Relaxed point defects in BaIn2Se4 (Pnma)

Each is one defect in a periodic cell, named by the atoms that it adds and removes. Nearby atoms may have rearranged, and its site needn't be the most stable one. Unless it was free, the lattice is the bulk crystal's, which may come from another functional.

One interstitial In atom (Ba12In25Se48, charge +2, atomic moments summing to 0.7 μB), loosely relaxed in r2SCAN+rVV10:
85
Lattice="0 -12.3266 0 -12.4575 0 0 0 0 -14.6137" pbc="T T T"
Se -4.645 -11.322 -14.299
Se -4.684 -7.189 -14.281
Se -4.644 -3.055 -14.302
In -9.948 -1.031 -13.783
Se -1.179 -11.2 -13.588
Se -1.179 -3.191 -13.59
Se -1.067 -7.194 -13.515
In -7.175 -7.193 -13.199
In -7.023 -11.194 -13.107
In -7.022 -3.191 -13.105
In -11.65 -9.194 -13.046
In -11.651 -5.198 -13.048
In -0.021 -1.034 -12.777
Se -9.717 -11.155 -12.324
Se -9.873 -7.194 -12.348
Se -9.718 -3.238 -12.327
Ba -3.274 -9.209 -12.12
Ba -3.275 -5.172 -12.116
Ba -3.442 -1.027 -12.087
Se -6.642 -1.028 -11.455
Se -6.527 -9.182 -11.41
Se -6.527 -5.205 -11.41
Se -0.322 -9.279 -10.481
Se -0.323 -5.106 -10.48
Se -0.469 -1.033 -10.275
Ba -9.453 -9.223 -9.683
Ba -9.45 -5.161 -9.68
Ba -9.529 -1.031 -9.725
Se -3.69 -11.289 -9.522
Se -3.631 -7.193 -9.5
Se -3.688 -3.093 -9.521
In -5.403 -9.244 -8.82
In -0.93 -7.19 -8.801
In -5.401 -5.138 -8.82
In -5.448 -1.026 -8.815
In -1.026 -11.23 -8.655
In -1.024 -3.156 -8.651
Se -7.289 -11.314 -8.43
Se -7.251 -7.19 -8.397
Se -7.286 -3.07 -8.427
Se -10.961 -11.29 -7.649
Se -10.927 -7.191 -7.642
Se -10.96 -3.094 -7.647
Se -1.518 -9.205 -6.95
Se -1.518 -5.18 -6.946
Se -1.524 -1.029 -6.914
Se -5.174 -9.261 -6.171
Se -5.174 -5.12 -6.173
Se -5.167 -1.028 -6.174
In -11.479 -9.227 -5.852
In -11.483 -1.027 -5.866
In -7.023 -11.308 -5.776
In -11.481 -5.158 -5.849
In -7.023 -3.076 -5.773
In -7.019 -7.191 -5.747
Se -8.771 -9.239 -5.091
Se -8.772 -5.146 -5.089
Se -8.779 -1.026 -5.096
Ba -2.96 -11.287 -4.884
Ba -2.982 -7.191 -4.862
Ba -2.961 -3.095 -4.885
Se -12.088 -11.269 -4.164
Se -12.089 -3.111 -4.161
Se -12.093 -7.191 -4.121
Se -5.875 -7.192 -3.172
Se -5.843 -11.321 -3.144
Se -5.84 -3.058 -3.143
Ba -9.143 -11.264 -2.535
Ba -9.174 -7.194 -2.452
Ba -9.141 -3.12 -2.536
Se -2.552 -9.225 -2.262
Se -2.553 -5.153 -2.265
Se -2.421 -1.027 -2.309
In -0.769 -11.198 -1.635
In -0.778 -7.19 -1.562
In -0.765 -3.191 -1.637
In -4.99 -1.025 -1.556
In -5.254 -9.232 -1.469
In -5.252 -5.151 -1.471
Se -11.382 -1.031 -1.373
Se -11.358 -9.254 -1.085
Se -11.353 -5.135 -1.088
Se -7.718 -9.263 -0.351
Se -7.709 -1.031 -0.366
Se -7.714 -5.123 -0.35

Se in place of one Ba atom (Ba11In24Se49, charge +2), relaxed in r2SCAN+rVV10:
84
Lattice="0 -12.3266 0 -12.4575 0 0 0 0 -14.6137" pbc="T T T"
Se -4.716 -11.295 -14.281
Se -4.719 -7.177 -14.254
Se -4.702 -3.071 -14.32
Se -1.026 -11.319 -13.491
Se -1.021 -7.171 -13.477
Se -1.025 -3.083 -13.451
In -7.2 -11.292 -13.171
In -7.178 -3.096 -13.187
In -11.616 -9.248 -13.097
In -7.186 -7.178 -13.128
In -11.601 -5.132 -13.111
In -11.612 -1.022 -13.104
Se -9.891 -3.086 -12.356
Se -9.891 -11.31 -12.34
Se -9.874 -7.175 -12.347
Ba -3.24 -9.242 -12.223
Ba -3.273 -5.131 -12.205
Ba -3.255 -1.023 -12.235
Se -6.595 -1.038 -11.451
Se -6.562 -9.264 -11.414
Se -6.607 -5.104 -11.401
Se -0.325 -9.217 -10.5
Se -0.335 -5.242 -10.499
Se -0.397 -1.076 -10.426
Ba -9.473 -9.241 -9.737
Ba -9.513 -5.091 -9.664
Ba -9.489 -1.031 -9.733
Se -3.631 -11.283 -9.599
Se -3.697 -7.186 -9.583
Se -3.681 -3.078 -9.563
In -5.389 -0.947 -8.998
In -0.868 -11.25 -8.89
In -5.433 -9.241 -8.866
In -1.031 -3.273 -8.927
In -5.445 -5.135 -8.833
In -1.071 -7.238 -8.734
Se -7.333 -7.165 -8.397
Se -7.26 -11.335 -8.335
Se -7.208 -2.974 -8.26
Se -10.911 -11.305 -7.633
Se -11.052 -7.237 -7.623
Se -11.131 -2.977 -7.61
Se -1.602 -9.398 -6.985
Se -1.613 -5.158 -6.958
Se -1.539 -0.911 -6.86
Se -5.139 -9.254 -6.222
Se -5.159 -5.184 -6.173
Se -4.963 -0.833 -6.248
In -11.578 -9.28 -5.806
In -11.631 -5.134 -5.826
Se -3.052 -11.889 -5.702
In -7.046 -11.148 -5.662
In -7.013 -7.267 -5.742
In -11.269 -0.955 -5.706
In -7.147 -3.36 -5.642
Se -8.909 -5.225 -5.068
Se -8.823 -9.222 -5.036
Se -8.636 -1.051 -5.026
Ba -2.967 -7.354 -4.798
Ba -2.976 -3.078 -4.799
Se -12.049 -11.301 -4.115
Se -12.141 -7.205 -4.124
Se -12.141 -3.037 -4.141
Se -5.81 -11.266 -3.202
Se -5.91 -7.185 -3.16
Se -5.901 -3.069 -3.219
Ba -9.161 -11.29 -2.402
Ba -9.225 -7.197 -2.394
Ba -9.228 -3.09 -2.407
Se -2.557 -9.264 -2.19
Se -2.574 -5.14 -2.243
Se -2.567 -1.014 -2.237
In -0.857 -11.3 -1.584
In -5.251 -9.235 -1.461
In -0.865 -7.238 -1.518
In -5.242 -5.146 -1.465
In -0.856 -3.046 -1.511
In -5.266 -0.986 -1.481
Se -11.449 -5.124 -1.152
Se -11.402 -9.257 -1.118
Se -11.406 -1.022 -1.133
Se -7.739 -9.233 -0.313
Se -7.737 -5.129 -0.348
Se -7.744 -1.034 -0.336

Se in place of one Ba atom (Ba11In24Se49, charge -2), relaxed in r2SCAN+rVV10:
84
Lattice="0 -12.3266 0 -12.4575 0 0 0 0 -14.6137" pbc="T T T"
Se -4.669 -3.102 -14.265
Se -4.697 -11.321 -14.243
Se -4.737 -7.135 -14.228
Se -1.022 -11.342 -13.525
Se -0.995 -7.102 -13.415
Se -1.033 -3.117 -13.447
In -7.192 -11.329 -13.215
In -7.214 -7.154 -13.173
In -7.166 -3.086 -13.223
In -11.653 -1.017 -13.056
In -11.657 -9.272 -13.047
In -11.634 -5.109 -13.013
Se -9.862 -11.311 -12.377
Se -9.872 -7.193 -12.373
Se -9.863 -3.075 -12.4
Ba -3.199 -9.242 -12.266
Ba -3.233 -1.035 -12.173
Ba -3.258 -5.126 -12.13
Se -6.575 -9.251 -11.522
Se -6.605 -5.109 -11.483
Se -6.602 -1.047 -11.506
Se -0.328 -9.259 -10.494
Se -0.33 -1.067 -10.48
Se -0.38 -5.134 -10.387
Ba -9.5 -9.246 -9.764
Ba -9.532 -5.127 -9.758
Ba -9.511 -1.054 -9.755
Se -3.702 -11.302 -9.64
Se -3.69 -7.204 -9.61
Se -3.691 -3.086 -9.56
In -5.479 -9.232 -8.968
In -5.424 -5.146 -8.855
In -5.45 -1.035 -8.891
In -0.994 -11.331 -8.779
In -1.005 -7.224 -8.682
In -0.98 -3.101 -8.651
Se -7.336 -11.32 -8.524
Se -7.351 -7.131 -8.535
Se -7.32 -3.116 -8.497
Se -10.949 -11.317 -7.669
Se -10.94 -7.211 -7.635
Se -10.927 -3.102 -7.613
Se -1.569 -9.302 -7.029
Se -1.56 -1.025 -7.009
Se -1.572 -5.204 -6.85
Se -5.275 -9.185 -6.346
Se -5.223 -1.044 -6.259
Se -5.141 -5.168 -6.204
In -7.017 -11.281 -5.864
In -11.562 -9.282 -5.88
In -7.051 -7.199 -5.866
In -11.528 -5.166 -5.826
In -6.989 -3.064 -5.841
In -11.561 -1.022 -5.848
Se -8.811 -9.265 -5.086
Se -8.774 -5.136 -5.093
Se -8.788 -1 -5.084
Ba -2.972 -2.925 -4.85
Ba -2.973 -7.635 -4.671
Se -3.422 -11.092 -4.376
Se -12.158 -11.291 -4.151
Se -12.105 -7.229 -4.109
Se -12.102 -3.089 -4.127
Se -5.487 -11.244 -3.288
Se -5.889 -7.213 -3.172
Se -5.852 -3.067 -3.18
Ba -9.267 -11.289 -2.507
Ba -9.184 -7.19 -2.483
Ba -9.178 -3.066 -2.504
Se -2.54 -5.16 -2.303
Se -2.457 -1.104 -2.147
Se -2.475 -9.136 -1.681
In -0.844 -11.296 -1.639
In -0.735 -7.108 -1.472
In -5.219 -5.142 -1.516
In -0.803 -3.1 -1.496
In -5.107 -1.06 -1.453
In -5.213 -9.188 -1.409
Se -11.356 -9.22 -1.077
Se -11.345 -5.107 -1.092
Se -11.355 -1.032 -1.1
Se -7.667 -0.986 -0.49
Se -7.72 -9.277 -0.421
Se -7.728 -5.12 -0.413

Se in place of one Ba atom (Ba11In24Se49, charge +1, atomic moments summing to 0.7 μB), loosely relaxed in r2SCAN+rVV10:
84
Lattice="0 -12.3266 0 -12.4575 0 0 0 0 -14.6137" pbc="T T T"
Se -4.719 -11.296 -14.265
Se -4.717 -7.183 -14.259
Se -4.711 -3.087 -14.302
Se -1.036 -11.312 -13.509
Se -1.033 -7.173 -13.483
Se -1.027 -3.097 -13.447
In -7.2 -11.29 -13.166
In -7.187 -3.108 -13.185
In -11.628 -9.246 -13.086
In -7.185 -7.181 -13.134
In -11.606 -5.14 -13.096
In -11.633 -1.018 -13.085
Se -9.892 -3.084 -12.35
Se -9.888 -11.305 -12.339
Se -9.87 -7.175 -12.339
Ba -3.239 -9.24 -12.218
Ba -3.269 -5.139 -12.196
Ba -3.245 -1.026 -12.237
Se -6.59 -1.041 -11.453
Se -6.569 -9.255 -11.422
Se -6.602 -5.109 -11.401
Se -0.321 -9.217 -10.5
Se -0.332 -5.238 -10.484
Se -0.385 -1.063 -10.436
Ba -9.479 -9.228 -9.725
Ba -9.502 -5.083 -9.667
Ba -9.487 -1.024 -9.732
Se -3.635 -11.277 -9.614
Se -3.686 -7.186 -9.577
Se -3.678 -3.075 -9.573
In -5.404 -0.932 -9
In -0.881 -11.243 -8.864
In -5.427 -9.236 -8.867
In -1.028 -3.253 -8.918
In -5.43 -5.135 -8.828
In -1.037 -7.24 -8.707
Se -7.28 -11.309 -8.366
Se -7.313 -7.158 -8.394
Se -7.216 -2.987 -8.262
Se -10.914 -11.306 -7.632
Se -11.006 -7.191 -7.631
Se -11.123 -2.97 -7.61
Se -1.555 -9.344 -6.983
Se -1.612 -5.142 -6.945
Se -1.548 -0.899 -6.886
Se -5.017 -0.909 -6.285
Se -5.147 -9.276 -6.218
Se -5.149 -5.178 -6.165
Se -3.142 -11.878 -5.799
In -11.56 -9.256 -5.828
In -11.62 -5.125 -5.83
In -7.047 -11.182 -5.687
In -7.009 -7.267 -5.741
In -11.321 -0.953 -5.702
In -7.141 -3.352 -5.636
Se -8.895 -5.223 -5.05
Se -8.815 -9.229 -5.039
Se -8.658 -1.057 -5.033
Ba -2.965 -7.36 -4.81
Ba -2.965 -3.04 -4.788
Se -12.039 -11.282 -4.112
Se -12.133 -7.195 -4.125
Se -12.127 -3.043 -4.128
Se -5.826 -11.292 -3.2
Se -5.907 -7.2 -3.161
Se -5.903 -3.077 -3.202
Ba -9.16 -11.298 -2.403
Ba -9.226 -7.207 -2.396
Ba -9.229 -3.09 -2.401
Se -2.573 -5.145 -2.254
Se -2.56 -9.261 -2.197
Se -2.563 -1.038 -2.204
In -0.867 -11.31 -1.603
In -5.247 -9.257 -1.469
In -0.86 -7.237 -1.522
In -5.242 -5.152 -1.466
In -0.855 -3.058 -1.5
In -5.254 -0.992 -1.472
Se -11.401 -9.259 -1.109
Se -11.44 -5.136 -1.136
Se -11.403 -1.024 -1.118
Se -7.739 -5.14 -0.351
Se -7.735 -9.237 -0.322
Se -7.738 -1.041 -0.333

Se in place of one Ba atom (Ba11In24Se49, charge -1, atomic moments summing to 0.7 μB), loosely relaxed in r2SCAN+rVV10:
84
Lattice="0 -12.3266 0 -12.4575 0 0 0 0 -14.6137" pbc="T T T"
Se -4.684 -11.317 -14.244
Se -4.714 -7.135 -14.228
Se -4.667 -3.107 -14.243
Se -1.032 -11.324 -13.532
Se -1.048 -3.093 -13.497
Se -0.998 -7.123 -13.421
In -7.191 -11.333 -13.207
In -7.205 -7.163 -13.176
In -7.169 -3.096 -13.201
In -11.65 -9.273 -13.05
In -11.661 -1.02 -13.061
In -11.64 -5.109 -13.023
Se -9.867 -11.319 -12.379
Se -9.869 -7.202 -12.378
Se -9.865 -3.085 -12.398
Ba -3.202 -9.245 -12.238
Ba -3.234 -1.039 -12.161
Ba -3.239 -5.13 -12.125
Se -6.574 -9.254 -11.511
Se -6.59 -5.143 -11.457
Se -6.603 -1.06 -11.5
Se -0.342 -9.267 -10.474
Se -0.332 -1.054 -10.487
Se -0.356 -5.131 -10.399
Ba -9.5 -9.262 -9.763
Ba -9.52 -1.077 -9.757
Ba -9.509 -5.165 -9.744
Se -3.692 -11.329 -9.623
Se -3.679 -7.216 -9.589
Se -3.684 -3.109 -9.545
In -5.445 -9.283 -8.989
In -5.44 -1.079 -8.879
In -0.983 -11.329 -8.759
In -5.425 -5.17 -8.845
In -1.001 -7.235 -8.687
In -0.963 -3.086 -8.67
Se -7.328 -11.354 -8.548
Se -7.319 -3.142 -8.48
Se -7.305 -7.208 -8.442
Se -10.939 -11.32 -7.662
Se -10.95 -7.232 -7.629
Se -10.924 -3.111 -7.605
Se -1.586 -9.326 -6.975
Se -1.563 -1.024 -7.004
Se -1.56 -5.194 -6.884
Se -5.238 -9.311 -6.327
Se -5.138 -5.181 -6.187
Se -5.264 -1.058 -6.234
In -7.131 -11.339 -5.908
In -11.571 -9.285 -5.86
In -11.574 -1.013 -5.851
In -7.032 -7.18 -5.768
In -11.528 -5.168 -5.829
In -7.009 -3.088 -5.822
Se -8.78 -9.258 -5.087
Se -8.775 -5.134 -5.071
Se -8.807 -1.022 -5.073
Ba -2.981 -2.957 -4.882
Ba -2.967 -7.465 -4.731
Se -3.613 -10.831 -4.623
Se -12.115 -11.292 -4.137
Se -12.095 -7.217 -4.114
Se -12.108 -3.083 -4.133
Se -5.528 -11.211 -3.277
Se -5.879 -7.215 -3.163
Se -5.848 -3.064 -3.166
Ba -9.244 -11.28 -2.492
Ba -9.189 -7.187 -2.455
Ba -9.185 -3.065 -2.474
Se -2.543 -5.117 -2.285
Se -2.487 -1.018 -2.256
Se -2.472 -9.117 -1.842
In -0.819 -11.257 -1.628
In -0.75 -7.098 -1.471
In -5.22 -5.126 -1.499
In -0.806 -3.045 -1.547
In -5.176 -9.187 -1.376
In -5.073 -1.077 -1.431
Se -11.355 -9.218 -1.082
Se -11.36 -5.108 -1.091
Se -11.361 -1.014 -1.105
Se -7.639 -0.979 -0.493
Se -7.699 -9.273 -0.409
Se -7.725 -5.119 -0.395

Se in place of one In atom (Ba12In23Se49, charge +1), loosely relaxed in r2SCAN+rVV10:
84
Lattice="0 -12.3266 0 -12.4575 0 0 0 0 -14.6137" pbc="T T T"
Se -4.72 -7.203 -14.253
Se -4.723 -3.066 -14.255
Se -4.746 -11.297 -14.166
Se -1.12 -11.302 -13.529
Se -1.053 -7.187 -13.499
Se -1.05 -3.086 -13.502
Se -7.079 -11.301 -13.185
In -7.215 -7.186 -13.185
In -7.216 -3.087 -13.183
In -11.671 -9.261 -13.063
In -11.644 -5.141 -13.062
In -11.665 -1.017 -13.062
Se -9.916 -11.303 -12.415
Se -9.884 -7.207 -12.372
Se -9.883 -3.078 -12.37
Ba -3.251 -5.135 -12.176
Ba -3.235 -9.217 -12.138
Ba -3.233 -1.054 -12.139
Se -6.586 -9.324 -11.496
Se -6.572 -5.136 -11.457
Se -6.581 -0.95 -11.501
Se -0.343 -9.253 -10.468
Se -0.343 -5.138 -10.476
Se -0.338 -1.021 -10.47
Ba -9.498 -9.271 -9.764
Ba -9.478 -5.141 -9.75
Ba -9.496 -1.005 -9.766
Se -3.656 -11.3 -9.536
Se -3.678 -7.198 -9.545
Se -3.674 -3.075 -9.549
In -5.426 -5.135 -8.878
In -5.377 -9.271 -8.792
In -0.955 -7.188 -8.758
In -0.947 -3.083 -8.761
In -5.375 -1.004 -8.793
In -0.938 -11.3 -8.738
Se -7.267 -7.236 -8.471
Se -7.268 -3.04 -8.471
Se -7.262 -11.301 -8.409
Se -10.929 -7.195 -7.654
Se -10.927 -3.08 -7.652
Se -10.921 -11.3 -7.634
Se -1.526 -9.24 -6.963
Se -1.531 -5.134 -6.973
Se -1.523 -1.033 -6.966
Se -5.195 -5.133 -6.221
Se -5.177 -9.247 -6.146
Se -5.17 -1.03 -6.148
In -11.5 -9.236 -5.857
In -11.508 -5.14 -5.866
In -11.5 -1.035 -5.855
In -7.05 -7.194 -5.782
In -7.046 -3.08 -5.784
In -7.043 -11.305 -5.746
Se -8.786 -9.242 -5.063
Se -8.797 -5.137 -5.091
Se -8.785 -1.033 -5.06
Ba -2.959 -11.3 -4.856
Ba -2.979 -7.178 -4.857
Ba -2.972 -3.091 -4.858
Se -12.112 -11.297 -4.143
Se -12.121 -7.188 -4.138
Se -12.115 -3.084 -4.141
Se -5.904 -7.161 -3.171
Se -5.898 -3.109 -3.172
Se -5.859 -11.299 -3.134
Ba -9.214 -11.298 -2.45
Ba -9.22 -7.19 -2.451
Ba -9.203 -3.086 -2.459
Se -2.577 -9.249 -2.221
Se -2.572 -5.132 -2.226
Se -2.578 -1.018 -2.22
In -0.783 -11.304 -1.565
In -5.268 -9.197 -1.496
In -0.803 -7.186 -1.547
In -0.8 -3.082 -1.549
In -5.272 -1.073 -1.496
In -5.263 -5.137 -1.432
Se -11.401 -9.245 -1.111
Se -11.395 -5.133 -1.108
Se -11.396 -1.033 -1.108
Se -7.763 -5.137 -0.366
Se -7.72 -9.288 -0.341
Se -7.727 -0.979 -0.339

Ba in place of one Se atom (Ba13In24Se47, charge +2), relaxed in r2SCAN+rVV10:
84
Lattice="0 -12.3266 0 -12.4575 0 0 0 0 -14.6137" pbc="T T T"
Se -4.26 -11.294 -14.41
Se -4.722 -7.244 -14.26
Se -4.716 -3.069 -14.251
Se -1.342 -3.363 -13.667
Ba -9.852 -11.616 -13.576
Se -1.033 -7.204 -13.496
Se -0.917 -11.489 -13.426
In -6.464 -11.213 -13.19
In -7.199 -3.029 -13.238
In -7.175 -7.11 -13.148
In -11.658 -5.103 -13.025
In -12.212 -1.529 -13.004
In -11.55 -8.965 -12.788
Se -9.772 -6.878 -12.283
Se -9.952 -2.84 -12.343
Ba -3.163 -9.251 -12.13
Ba -3.367 -5.221 -12.085
Ba -3.3 -1.073 -12.098
Se -6.743 -0.913 -11.491
Se -6.625 -9.217 -11.432
Se -6.627 -5.031 -11.441
Se -0.377 -5.119 -10.476
Se -0.334 -1.007 -10.413
Se -0.464 -9.167 -10.297
Ba -9.573 -9.144 -9.705
Ba -9.515 -5.057 -9.673
Se -3.715 -11.289 -9.55
Se -3.715 -7.191 -9.5
Se -3.694 -3.072 -9.521
Ba -9.522 -1.058 -9.507
In -5.454 -5.144 -8.86
In -5.452 -9.211 -8.836
In -5.429 -0.998 -8.819
In -0.988 -3.094 -8.748
In -1.074 -11.216 -8.638
In -1.017 -7.164 -8.646
Se -7.322 -11.26 -8.458
Se -7.334 -7.169 -8.435
Se -7.267 -3.048 -8.428
Se -10.996 -11.255 -7.651
Se -10.957 -7.169 -7.601
Se -10.983 -3.086 -7.579
Se -1.565 -1.024 -6.969
Se -1.541 -5.128 -6.929
Se -1.576 -9.221 -6.816
Se -5.197 -9.237 -6.187
Se -5.198 -5.14 -6.202
Se -5.188 -1.002 -6.173
In -11.548 -0.998 -5.859
In -7.027 -11.284 -5.814
In -11.527 -9.238 -5.805
In -7.054 -7.174 -5.772
In -11.494 -5.164 -5.81
In -7.03 -3.095 -5.762
Se -8.788 -1.042 -5.164
Se -8.796 -9.226 -5.113
Se -8.788 -5.139 -5.034
Ba -2.994 -3.09 -4.886
Ba -2.971 -11.302 -4.837
Ba -3.006 -7.184 -4.825
Se -12.101 -3.089 -4.155
Se -12.115 -11.33 -4.127
Se -12.102 -7.188 -4.085
Se -5.833 -11.294 -3.157
Se -5.865 -3.105 -3.177
Se -5.921 -7.196 -3.138
Ba -9.16 -11.321 -2.698
Ba -9.167 -3.07 -2.46
Ba -9.205 -7.245 -2.397
Se -2.478 -1.061 -2.288
Se -2.49 -9.256 -2.232
Se -2.575 -5.192 -2.249
In -0.792 -3.191 -1.697
In -5.116 -1.081 -1.556
In -0.737 -11.327 -1.502
In -5.204 -9.227 -1.523
In -0.754 -7.233 -1.539
In -5.249 -5.143 -1.442
Se -11.305 -9.378 -1.088
Se -11.369 -5.136 -1.075
Se -11.377 -1.13 -1.06
Se -7.743 -5.116 -0.37
Se -7.592 -0.922 -0.43
Se -7.729 -9.399 -0.241

Ba in place of one Se atom (Ba13In24Se47, charge +4), loosely relaxed in r2SCAN+rVV10:
84
Lattice="0 -12.3266 0 -12.4575 0 0 0 0 -14.6137" pbc="T T T"
Se -4.672 -11.299 -14.339
Se -4.661 -7.187 -14.322
Se -4.659 -3.086 -14.326
Se -1.021 -11.301 -13.429
Se -1.058 -7.225 -13.392
Se -1.052 -3.052 -13.396
In -7.144 -11.306 -13.244
In -7.111 -7.16 -13.213
In -7.108 -3.122 -13.217
In -11.622 -9.248 -13.132
In -11.62 -1.026 -13.13
In -11.687 -5.141 -13.035
Se -9.846 -11.301 -12.455
Se -9.882 -7.166 -12.52
Se -9.883 -3.117 -12.521
Ba -3.236 -9.245 -12.206
Ba -3.282 -5.137 -12.168
Ba -3.237 -1.03 -12.206
Se -6.461 -9.241 -11.5
Se -6.462 -1.04 -11.503
Se -6.589 -5.14 -11.448
Se -0.327 -5.136 -10.462
Se -0.194 -9.361 -10.352
Se -0.188 -0.915 -10.35
Ba -9.31 -9.075 -10.091
Ba -9.309 -1.2 -10.09
Ba -9.527 -5.137 -9.797
Se -3.912 -11.3 -9.619
Se -3.601 -7.204 -9.529
Se -3.603 -3.067 -9.528
In -1.422 -11.3 -8.949
In -5.493 -9.085 -8.926
In -5.369 -5.138 -8.86
In -5.496 -1.18 -8.923
In -0.897 -7.218 -8.762
In -0.896 -3.053 -8.762
Se -7.592 -11.3 -8.386
Se -7.306 -7.119 -8.42
Se -7.301 -3.154 -8.419
Se -10.868 -7.348 -7.658
Se -10.87 -2.931 -7.652
Ba -10.578 -11.301 -7.301
Se -1.385 -5.137 -6.976
Se -1.358 -9.36 -6.936
Se -1.349 -0.908 -6.935
Se -5.21 -9.268 -6.297
Se -5.21 -1.01 -6.293
Se -5.144 -5.138 -6.212
In -11.316 -5.142 -6.06
In -6.949 -11.303 -5.75
In -7.03 -7.18 -5.756
In -7.029 -3.101 -5.755
In -11.659 -8.844 -5.368
In -11.654 -1.431 -5.361
Se -8.905 -9.256 -5.089
Se -8.909 -1.021 -5.087
Se -8.798 -5.137 -5.039
Ba -3.001 -7.186 -4.905
Ba -2.999 -3.084 -4.905
Ba -3.014 -11.299 -4.836
Se -12.039 -11.299 -4.21
Se -12.208 -6.862 -3.993
Se -12.216 -3.409 -3.989
Se -5.931 -11.299 -3.2
Se -5.924 -7.216 -3.214
Se -5.924 -3.057 -3.213
Ba -9.198 -11.3 -2.381
Ba -9.236 -7.172 -2.368
Ba -9.237 -3.103 -2.369
Se -2.566 -9.239 -2.267
Se -2.564 -1.028 -2.268
Se -2.63 -5.136 -2.237
In -0.885 -11.3 -1.466
In -5.276 -9.233 -1.472
In -5.274 -5.139 -1.505
In -5.274 -1.038 -1.475
In -0.921 -7.179 -1.416
In -0.918 -3.092 -1.421
Se -11.477 -9.253 -1.181
Se -11.476 -1.02 -1.179
Se -11.48 -5.139 -1.04
Se -7.72 -5.139 -0.373
Se -7.738 -9.233 -0.335
Se -7.736 -1.047 -0.338

Ba in place of one Se atom (Ba13In24Se47, charge +3, atomic moments summing to 0.6 μB), relaxed in r2SCAN+rVV10:
84
Lattice="0 -12.3266 0 -12.4575 0 0 0 0 -14.6137" pbc="T T T"
Se -4.243 -11.292 -14.399
Se -4.735 -7.236 -14.26
Se -4.734 -3.055 -14.257
Se -1.336 -3.314 -13.657
Se -1.205 -7.092 -13.591
Ba -9.858 -11.421 -13.508
Se -0.875 -11.403 -13.39
In -6.445 -11.248 -13.179
In -7.187 -7.15 -13.165
In -7.203 -3.044 -13.219
In -11.664 -5.115 -13.028
In -12.137 -1.528 -13.011
In -11.868 -8.835 -12.942
Se -9.851 -7.092 -12.317
Se -9.939 -2.936 -12.336
Ba -3.204 -9.234 -12.097
Ba -3.421 -5.173 -12.078
Ba -3.273 -1.063 -12.095
Se -6.716 -0.944 -11.468
Se -6.635 -9.249 -11.425
Se -6.679 -5.08 -11.445
Se -0.39 -5.139 -10.501
Se -0.347 -9.214 -10.383
Se -0.302 -1.042 -10.43
Ba -9.533 -5.107 -9.7
Ba -9.514 -9.158 -9.609
Se -3.691 -11.3 -9.544
Se -3.69 -7.197 -9.501
Se -3.687 -3.074 -9.509
Ba -9.496 -1.093 -9.511
In -5.427 -9.219 -8.821
In -5.445 -5.139 -8.84
In -5.424 -1.024 -8.806
In -1.059 -11.275 -8.673
In -0.975 -7.169 -8.699
In -0.966 -3.115 -8.73
Se -7.296 -11.285 -8.452
Se -7.302 -7.165 -8.423
Se -7.272 -3.083 -8.421
Se -10.988 -11.286 -7.658
Se -10.947 -7.17 -7.593
Se -10.959 -3.108 -7.58
Se -1.537 -1.04 -6.966
Se -1.548 -9.232 -6.907
Se -1.522 -5.136 -6.938
Se -5.19 -9.25 -6.176
Se -5.186 -5.14 -6.186
Se -5.186 -1.013 -6.163
In -7.019 -11.296 -5.807
In -11.52 -9.259 -5.827
In -7.042 -7.173 -5.756
In -11.485 -5.151 -5.801
In -7.031 -3.107 -5.753
In -11.522 -1.007 -5.84
Se -8.789 -9.233 -5.126
Se -8.785 -1.044 -5.142
Se -8.783 -5.141 -5.015
Ba -2.954 -11.302 -4.861
Ba -2.995 -7.192 -4.87
Ba -2.989 -3.083 -4.891
Se -12.107 -11.312 -4.109
Se -12.092 -7.201 -4.102
Se -12.091 -3.079 -4.127
Se -5.877 -3.09 -3.161
Se -5.814 -11.295 -3.146
Se -5.902 -7.2 -3.142
Ba -9.147 -11.309 -2.68
Ba -9.189 -7.238 -2.401
Ba -9.171 -3.058 -2.429
Se -2.476 -9.249 -2.252
Se -2.603 -5.151 -2.286
Se -2.481 -1.037 -2.272
In -0.817 -3.161 -1.683
In -0.815 -7.148 -1.634
In -0.75 -11.321 -1.49
In -5.165 -9.223 -1.524
In -5.149 -1.066 -1.538
In -5.282 -5.142 -1.444
Se -11.389 -5.135 -1.071
Se -11.323 -9.317 -1.025
Se -11.35 -1.065 -1.007
Se -7.77 -5.129 -0.353
Se -7.646 -0.894 -0.36
Se -7.696 -9.405 -0.255
